Relaxed structures: Fm-3m MgO(100) on R-3m Bi2GeTe4(0001)

9 cells of MgO(100) on 5 of Bi2GeTe4(0001), with [001] along [1-210]; the film is strained by +3.5% and −0.4% in the plane and −0.6% along its normal. The learned potential PET-MAD placed the film on the substrate, for up to three pairs of terminations. DFT then relaxed up to 6 Å on each side of the interface, with the rest of the substrate held and the rest of the film rigid, and the same atoms of each slab alone.

The interface (20 Bi, 10 Ge, 81 Mg, 81 O and 40 Te atoms), relaxed in r2SCAN+rVV10:
232
Lattice="4.3326 0 0 -2.1663 18.7607 0 0 0 60.48" pbc="T T F"
Te 2.169 1.252 7.793
Te 0.003 5.005 7.793
Te 2.169 8.757 7.793
Te 0.003 12.509 7.793
Te 2.169 16.261 7.793
Bi 0.006 0.002 9.536
Bi 2.172 3.754 9.536
Bi 0.006 7.506 9.536
Bi 2.172 11.258 9.536
Bi 0.006 15.01 9.536
Te 0.002 2.503 11.644
Te 2.168 6.255 11.644
Te 0.002 10.007 11.644
Te 2.168 13.76 11.644
Te 0.002 17.512 11.644
Ge 2.166 1.251 13.28
Ge 0 5.003 13.28
Ge 2.166 8.755 13.28
Ge 0 12.507 13.28
Ge 2.166 16.259 13.28
Te 0 0 14.928
Te 2.166 3.752 14.928
Te 0 7.504 14.928
Te 2.166 11.256 14.928
Te 0 15.008 14.928
Bi 0 2.501 17.02
Bi 2.166 6.254 17.02
Bi 0 10.006 17.02
Bi 2.166 13.758 17.02
Bi 0 17.51 17.02
Te 2.166 1.251 18.766
Te 0 5.003 18.766
Te 2.166 8.755 18.766
Te 0 12.507 18.766
Te 2.166 16.259 18.766
Te 0 0 21.887
Te 2.166 3.752 21.887
Te 0 7.504 21.887
Te 2.166 11.256 21.887
Te 0 15.008 21.887
Bi 0 2.501 23.633
Bi 2.166 6.254 23.633
Bi 0 10.006 23.633
Bi 2.166 13.758 23.633
Bi 0 17.51 23.633
Te 2.166 1.251 25.726
Te 0 5.003 25.726
Te 2.166 8.755 25.726
Te 0 12.507 25.726
Te 2.166 16.259 25.726
Ge 0 0 27.373
Ge 2.166 3.752 27.373
Ge 0 7.504 27.373
Ge 2.166 11.256 27.373
Ge 0 15.008 27.373
Te 0.001 2.494 29.019
Te 2.155 6.243 29.021
Te 0.02 9.996 29.02
Te 2.151 13.748 29.02
Te 0.011 17.5 29.018
Bi 2.169 1.256 31.108
Bi 0.015 5.006 31.11
Bi 2.141 8.758 31.109
Bi 0.03 12.512 31.109
Bi 2.148 16.262 31.105
Te 2.154 3.742 32.858
Te 0.02 7.497 32.858
Te 2.154 11.249 32.855
Te 0.01 15.002 32.854
Te -2.163 18.754 32.852
O 1.162 0.706 36.041
O 3.327 2.788 36.038
O 1.149 4.877 36.04
O 3.312 6.956 36.043
O 1.156 9.043 36.036
O -1.003 11.126 36.043
O 1.155 13.212 36.035
O -1.021 15.297 36.045
O 1.151 17.378 36.037
Mg 3.319 0.705 36.076
Mg 1.153 2.789 36.077
Mg 3.322 4.873 36.08
Mg 1.156 6.958 36.077
Mg -1.012 9.043 36.081
Mg 1.152 11.127 36.074
Mg -1.012 13.211 36.081
Mg 1.156 15.296 36.077
Mg -1.011 17.381 36.081
Mg 1.155 0.705 38.144
O 3.322 0.704 38.145
O 1.156 2.79 38.145
Mg 3.322 2.788 38.144
Mg 1.154 4.874 38.144
O 3.32 4.873 38.146
O 1.152 6.959 38.146
Mg 3.32 6.958 38.145
O -1.012 9.042 38.145
Mg 1.155 9.043 38.143
Mg -1.011 11.127 38.145
O 1.156 11.127 38.145
O -1.012 13.211 38.146
Mg 1.155 13.211 38.143
Mg -1.013 15.296 38.146
O 1.152 15.296 38.146
O -1.013 17.381 38.146
Mg 1.154 17.38 38.143
O 1.155 0.705 40.226
Mg 3.321 0.704 40.23
Mg 1.155 2.789 40.23
O 3.321 2.789 40.226
O 1.154 4.874 40.226
Mg 3.321 4.873 40.231
Mg 1.154 6.958 40.23
O 3.32 6.958 40.226
Mg -1.012 9.043 40.23
O 1.155 9.043 40.226
O -1.011 11.127 40.226
Mg 1.155 11.127 40.23
Mg -1.012 13.211 40.231
O 1.155 13.211 40.226
O -1.012 15.296 40.226
Mg 1.154 15.296 40.23
Mg -1.012 17.381 40.231
O 1.154 17.381 40.226
Mg 1.155 0.704 42.311
O 3.321 0.704 42.311
O 1.155 2.789 42.311
Mg 3.321 2.789 42.311
Mg 1.155 4.873 42.311
O 3.321 4.873 42.311
O 1.155 6.958 42.311
Mg 3.321 6.958 42.311
O -1.012 9.043 42.311
Mg 1.154 9.043 42.311
Mg -1.012 11.127 42.311
O 1.154 11.127 42.311
O -1.012 13.211 42.311
Mg 1.154 13.211 42.311
Mg -1.012 15.296 42.311
O 1.155 15.296 42.311
O -1.012 17.381 42.311
Mg 1.155 17.381 42.311
O 1.155 0.704 44.392
Mg 3.321 0.704 44.392
Mg 1.155 2.789 44.392
O 3.321 2.789 44.392
O 1.155 4.873 44.392
Mg 3.321 4.873 44.392
Mg 1.155 6.958 44.392
O 3.321 6.958 44.392
Mg -1.012 9.043 44.392
O 1.154 9.043 44.392
O -1.012 11.127 44.392
Mg 1.154 11.127 44.392
Mg -1.012 13.211 44.392
O 1.154 13.211 44.392
O -1.012 15.296 44.392
Mg 1.155 15.296 44.392
Mg -1.012 17.381 44.392
O 1.155 17.381 44.392
Mg 1.155 0.704 46.472
O 3.321 0.704 46.472
O 1.155 2.789 46.472
Mg 3.321 2.789 46.472
Mg 1.155 4.873 46.472
O 3.321 4.873 46.472
O 1.155 6.958 46.472
Mg 3.321 6.958 46.472
O -1.012 9.043 46.472
Mg 1.154 9.043 46.472
Mg -1.012 11.127 46.472
O 1.154 11.127 46.472
O -1.012 13.211 46.472
Mg 1.154 13.211 46.472
Mg -1.012 15.296 46.472
O 1.155 15.296 46.472
O -1.012 17.381 46.472
Mg 1.155 17.381 46.472
O 1.153 0.703 48.538
O 3.319 2.787 48.538
O 1.153 4.872 48.538
O 3.319 6.956 48.538
O 1.153 9.041 48.538
O -1.013 11.126 48.538
O 1.153 13.21 48.538
O -1.013 15.295 48.538
O 1.153 17.379 48.538
Mg 3.318 0.703 48.554
Mg 1.151 2.787 48.554
Mg 3.318 4.872 48.554
Mg 1.151 6.956 48.554
Mg -1.015 9.041 48.554
Mg 1.151 11.125 48.554
Mg -1.015 13.21 48.554
Mg 1.151 15.294 48.554
Mg -1.015 17.379 48.554
Mg 1.156 0.702 50.634
O 3.318 0.702 50.616
O 1.152 2.787 50.616
Mg 3.322 2.786 50.634
Mg 1.156 4.871 50.634
O 3.318 4.871 50.616
O 1.152 6.956 50.616
Mg 3.322 6.955 50.634
O -1.014 9.04 50.616
Mg 1.156 9.04 50.634
Mg -1.01 11.124 50.634
O 1.152 11.125 50.616
O -1.014 13.209 50.616
Mg 1.156 13.209 50.634
Mg -1.01 15.293 50.634
O 1.152 15.294 50.616
O -1.014 17.378 50.616
Mg 1.156 17.378 50.634
O 1.154 0.702 52.726
Mg 3.321 0.701 52.705
Mg 1.155 2.785 52.705
O 3.32 2.786 52.726
O 1.154 4.871 52.726
Mg 3.321 4.87 52.705
Mg 1.155 6.955 52.705
O 3.32 6.955 52.726
Mg -1.012 9.039 52.705
O 1.154 9.04 52.726
O -1.013 11.124 52.726
Mg 1.155 11.123 52.705
Mg -1.012 13.208 52.705
O 1.154 13.209 52.726
O -1.013 15.293 52.726
Mg 1.155 15.293 52.705
Mg -1.012 17.377 52.705
O 1.154 17.378 52.726

The strained slab of Fm-3m MgO(100) alone (81 Mg and 81 O atoms), relaxed in r2SCAN+rVV10:
162
Lattice="4.3326 0 0 -2.1663 18.7607 0 0 0 30.24" pbc="T T F"
O 1.156 0.706 6.766
Mg 3.323 0.706 6.809
Mg 1.156 2.791 6.809
O 3.323 2.791 6.766
O 1.156 4.875 6.766
Mg 3.323 4.875 6.809
Mg 1.156 6.96 6.809
O 3.323 6.96 6.766
Mg -1.01 9.044 6.809
O 1.156 9.044 6.766
O -1.01 11.129 6.766
Mg 1.156 11.129 6.809
Mg -1.01 13.213 6.809
O 1.156 13.213 6.766
O -1.01 15.298 6.766
Mg 1.157 15.298 6.809
Mg -1.01 17.383 6.809
O 1.156 17.383 6.766
Mg 1.156 0.706 8.869
O 3.323 0.706 8.877
O 1.156 2.791 8.877
Mg 3.323 2.791 8.869
Mg 1.156 4.875 8.869
O 3.323 4.875 8.877
O 1.156 6.96 8.877
Mg 3.323 6.96 8.869
O -1.01 9.044 8.877
Mg 1.156 9.044 8.869
Mg -1.01 11.129 8.869
O 1.156 11.129 8.877
O -1.01 13.213 8.877
Mg 1.156 13.214 8.869
Mg -1.01 15.298 8.869
O 1.156 15.298 8.877
O -1.01 17.383 8.877
Mg 1.156 17.383 8.869
O 1.156 0.707 10.956
Mg 3.323 0.707 10.957
Mg 1.157 2.791 10.958
O 3.323 2.791 10.956
O 1.156 4.876 10.956
Mg 3.323 4.876 10.958
Mg 1.156 6.96 10.958
O 3.323 6.96 10.956
Mg -1.01 9.045 10.957
O 1.156 9.045 10.956
O -1.01 11.129 10.956
Mg 1.156 11.129 10.958
Mg -1.01 13.214 10.958
O 1.156 13.214 10.956
O -1.01 15.298 10.956
Mg 1.156 15.298 10.958
Mg -1.01 17.383 10.957
O 1.156 17.383 10.956
Mg 1.156 0.707 13.04
O 3.323 0.707 13.04
O 1.157 2.791 13.04
Mg 3.323 2.791 13.04
Mg 1.157 4.876 13.04
O 3.323 4.876 13.04
O 1.157 6.96 13.04
Mg 3.323 6.96 13.04
O -1.01 9.045 13.04
Mg 1.156 9.045 13.04
Mg -1.01 11.129 13.04
O 1.156 11.129 13.04
O -1.01 13.214 13.04
Mg 1.156 13.214 13.04
Mg -1.01 15.298 13.04
O 1.156 15.298 13.04
O -1.01 17.383 13.04
Mg 1.156 17.383 13.04
O 1.156 0.707 15.12
Mg 3.323 0.707 15.12
Mg 1.157 2.791 15.12
O 3.323 2.791 15.12
O 1.157 4.876 15.12
Mg 3.323 4.876 15.12
Mg 1.157 6.96 15.12
O 3.323 6.96 15.12
Mg -1.01 9.045 15.12
O 1.156 9.045 15.12
O -1.01 11.129 15.12
Mg 1.156 11.129 15.12
Mg -1.01 13.214 15.12
O 1.156 13.214 15.12
O -1.01 15.298 15.12
Mg 1.156 15.298 15.12
Mg -1.01 17.383 15.12
O 1.156 17.383 15.12
Mg 1.156 0.707 17.2
O 3.323 0.707 17.2
O 1.157 2.791 17.2
Mg 3.323 2.791 17.2
Mg 1.157 4.876 17.2
O 3.323 4.876 17.2
O 1.157 6.96 17.2
Mg 3.323 6.96 17.2
O -1.01 9.045 17.2
Mg 1.156 9.045 17.2
Mg -1.01 11.129 17.2
O 1.156 11.129 17.2
O -1.01 13.214 17.2
Mg 1.156 13.214 17.2
Mg -1.01 15.298 17.2
O 1.156 15.298 17.2
O -1.01 17.383 17.2
Mg 1.156 17.383 17.2
O 1.155 0.705 19.267
Mg 3.32 0.705 19.282
Mg 1.153 2.789 19.282
O 3.321 2.79 19.267
O 1.155 4.874 19.267
Mg 3.32 4.874 19.282
Mg 1.153 6.959 19.282
O 3.321 6.959 19.267
Mg -1.013 9.043 19.282
O 1.155 9.043 19.267
O -1.011 11.128 19.267
Mg 1.153 11.128 19.282
Mg -1.013 13.212 19.282
O 1.155 13.212 19.267
O -1.011 15.297 19.267
Mg 1.153 15.297 19.282
Mg -1.013 17.381 19.282
O 1.155 17.381 19.267
O 3.32 0.705 21.344
O 1.154 2.789 21.344
O 3.32 4.874 21.344
O 1.154 6.958 21.344
O -1.012 9.043 21.344
O 1.154 11.127 21.344
O -1.012 13.212 21.344
O 1.154 15.296 21.344
O -1.012 17.381 21.344
Mg 1.158 0.704 21.362
Mg 3.324 2.788 21.362
Mg 1.158 4.873 21.362
Mg 3.324 6.957 21.362
Mg 1.158 9.042 21.362
Mg -1.008 11.127 21.362
Mg 1.158 13.211 21.362
Mg -1.009 15.296 21.362
Mg 1.158 17.38 21.362
Mg 3.323 0.703 23.434
Mg 1.157 2.788 23.434
Mg 3.323 4.872 23.434
Mg 1.157 6.957 23.434
Mg -1.01 9.041 23.434
Mg 1.157 11.126 23.434
Mg -1.01 13.21 23.434
Mg 1.157 15.295 23.434
Mg -1.01 17.379 23.434
O 1.156 0.704 23.454
O 3.322 2.788 23.454
O 1.156 4.873 23.454
O 3.322 6.957 23.454
O 1.156 9.042 23.454
O -1.011 11.127 23.454
O 1.156 13.211 23.454
O -1.011 15.296 23.454
O 1.156 17.38 23.454
